Relaxed structures: CaPt6B2

Hydrostatic pressure was applied to CaPt6B2. The atoms and the lattice relaxed at each pressure.

CaPt6B2 (P6/mmm), relaxed in PBEsol (GPAW):
{"group": "P6/mmm", "cell": {"a": 5.536, "c": 5.462}, "sites": [["B", "2d", "1/3", "2/3", 0.5], ["Ca", "1a", 0, 0, 0], ["Pt", "6i", 0, 0.5, 0.2433]]}

CaPt6B2 (P6/mmm), relaxed in PBEsol+SOC (our DFT code):
{"group": "P6/mmm", "cell": {"a": 5.527, "c": 5.454}, "sites": [["B", "2d", "1/3", "2/3", 0.5], ["Ca", "1a", 0, 0, 0], ["Pt", "6i", 0, 0.5, 0.2434]]}

CaPt6B2 (P6/mmm), relaxed in r2SCAN+SOC (our DFT code):
{"group": "P6/mmm", "cell": {"a": 5.557, "c": 5.478}, "sites": [["B", "2d", "1/3", "2/3", 0.5], ["Ca", "1a", 0, 0, 0], ["Pt", "6i", 0, 0.5, 0.2442]]}

CaPt6B2 (P6/mmm), relaxed in rMS-RPBEl (VASP):
{"group": "P6/mmm", "cell": {"a": 5.556, "c": 5.47}, "sites": [["B", "2d", "1/3", "2/3", 0.5], ["Ca", "1a", 0, 0, 0], ["Pt", "6i", 0, 0.5, 0.2437]]}

CaPt6B2 (P6/mmm), relaxed in HSE06 (our DFT code):
{"group": "P6/mmm", "cell": {"a": 5.556, "c": 5.466}, "sites": [["B", "2d", "1/3", "2/3", 0.5], ["Ca", "1a", 0, 0, 0], ["Pt", "6i", 0, 0.5, 0.2448]]}

CaPt6B2 (P6/mmm), at 1.5 GPa, relaxed in r2SCAN (our DFT code):
{"group": "P6/mmm", "cell": {"a": 5.544, "c": 5.475}, "sites": [["B", "2d", "1/3", "2/3", 0.5], ["Ca", "1a", 0, 0, 0], ["Pt", "6i", 0, 0.5, 0.2439]]}

CaPt6B2 (P6/mmm), at 1.5 GPa, relaxed in PBEsol (GPAW):
{"group": "P6/mmm", "cell": {"a": 5.52, "c": 5.451}, "sites": [["B", "2d", "1/3", "2/3", 0.5], ["Ca", "1a", 0, 0, 0], ["Pt", "6i", 0, 0.5, 0.243]]}

CaPt6B2 (P6/mmm), at 1.5 GPa, relaxed in PBEsol+SOC (our DFT code):
{"group": "P6/mmm", "cell": {"a": 5.511, "c": 5.443}, "sites": [["B", "2d", "1/3", "2/3", 0.5], ["Ca", "1a", 0, 0, 0], ["Pt", "6i", 0, 0.5, 0.2432]]}

CaPt6B2 (P6/mmm), at 1.5 GPa, relaxed in r2SCAN+SOC (our DFT code):
{"group": "P6/mmm", "cell": {"a": 5.54, "c": 5.467}, "sites": [["B", "2d", "1/3", "2/3", 0.5], ["Ca", "1a", 0, 0, 0], ["Pt", "6i", 0, 0.5, 0.2439]]}

CaPt6B2 (P6/mmm), at 1.5 GPa, relaxed in rMS-RPBEl (VASP):
{"group": "P6/mmm", "cell": {"a": 5.539, "c": 5.458}, "sites": [["B", "2d", "1/3", "2/3", 0.5], ["Ca", "1a", 0, 0, 0], ["Pt", "6i", 0, 0.5, 0.2434]]}

CaPt6B2 (P6/mmm), at 1.5 GPa, relaxed in HSE06 (our DFT code):
{"group": "P6/mmm", "cell": {"a": 5.539, "c": 5.454}, "sites": [["B", "2d", "1/3", "2/3", 0.5], ["Ca", "1a", 0, 0, 0], ["Pt", "6i", 0, 0.5, 0.2445]]}

CaPt6B2 (P6/mmm), at 3 GPa, relaxed in r2SCAN (our DFT code):
{"group": "P6/mmm", "cell": {"a": 5.528, "c": 5.464}, "sites": [["B", "2d", "1/3", "2/3", 0.5], ["Ca", "1a", 0, 0, 0], ["Pt", "6i", 0, 0.5, 0.2436]]}

CaPt6B2 (P6/mmm), at 3 GPa, relaxed in PBEsol (GPAW):
{"group": "P6/mmm", "cell": {"a": 5.504, "c": 5.44}, "sites": [["B", "2d", "1/3", "2/3", 0.5], ["Ca", "1a", 0, 0, 0], ["Pt", "6i", 0, 0.5, 0.2428]]}

CaPt6B2 (P6/mmm), at 3 GPa, relaxed in PBEsol+SOC (our DFT code):
{"group": "P6/mmm", "cell": {"a": 5.495, "c": 5.432}, "sites": [["B", "2d", "1/3", "2/3", 0.5], ["Ca", "1a", 0, 0, 0], ["Pt", "6i", 0, 0.5, 0.243]]}

CaPt6B2 (P6/mmm), at 3 GPa, relaxed in r2SCAN+SOC (our DFT code):
{"group": "P6/mmm", "cell": {"a": 5.524, "c": 5.456}, "sites": [["B", "2d", "1/3", "2/3", 0.5], ["Ca", "1a", 0, 0, 0], ["Pt", "6i", 0, 0.5, 0.2437]]}

CaPt6B2 (P6/mmm), at 3 GPa, relaxed in rMS-RPBEl (VASP):
{"group": "P6/mmm", "cell": {"a": 5.522, "c": 5.447}, "sites": [["B", "2d", "1/3", "2/3", 0.5], ["Ca", "1a", 0, 0, 0], ["Pt", "6i", 0, 0.5, 0.2432]]}

CaPt6B2 (P6/mmm), at 3 GPa, relaxed in HSE06 (our DFT code):
{"group": "P6/mmm", "cell": {"a": 5.523, "c": 5.443}, "sites": [["B", "2d", "1/3", "2/3", 0.5], ["Ca", "1a", 0, 0, 0], ["Pt", "6i", 0, 0.5, 0.2443]]}

CaPt6B2 (P6/mmm), at 4.5 GPa, relaxed in r2SCAN (our DFT code):
{"group": "P6/mmm", "cell": {"a": 5.513, "c": 5.453}, "sites": [["B", "2d", "1/3", "2/3", 0.5], ["Ca", "1a", 0, 0, 0], ["Pt", "6i", 0, 0.5, 0.2434]]}

CaPt6B2 (P6/mmm), at 4.5 GPa, relaxed in PBEsol (GPAW):
{"group": "P6/mmm", "cell": {"a": 5.488, "c": 5.43}, "sites": [["B", "2d", "1/3", "2/3", 0.5], ["Ca", "1a", 0, 0, 0], ["Pt", "6i", 0, 0.5, 0.2426]]}

CaPt6B2 (P6/mmm), at 4.5 GPa, relaxed in PBEsol+SOC (our DFT code):
{"group": "P6/mmm", "cell": {"a": 5.48, "c": 5.423}, "sites": [["B", "2d", "1/3", "2/3", 0.5], ["Ca", "1a", 0, 0, 0], ["Pt", "6i", 0, 0.5, 0.2427]]}

CaPt6B2 (P6/mmm), at 4.5 GPa, relaxed in r2SCAN+SOC (our DFT code):
{"group": "P6/mmm", "cell": {"a": 5.509, "c": 5.446}, "sites": [["B", "2d", "1/3", "2/3", 0.5], ["Ca", "1a", 0, 0, 0], ["Pt", "6i", 0, 0.5, 0.2435]]}

CaPt6B2 (P6/mmm), at 4.5 GPa, relaxed in rMS-RPBEl (VASP):
{"group": "P6/mmm", "cell": {"a": 5.507, "c": 5.437}, "sites": [["B", "2d", "1/3", "2/3", 0.5], ["Ca", "1a", 0, 0, 0], ["Pt", "6i", 0, 0.5, 0.2429]]}

CaPt6B2 (P6/mmm), at 4.5 GPa, relaxed in HSE06 (our DFT code):
{"group": "P6/mmm", "cell": {"a": 5.508, "c": 5.432}, "sites": [["B", "2d", "1/3", "2/3", 0.5], ["Ca", "1a", 0, 0, 0], ["Pt", "6i", 0, 0.5, 0.244]]}
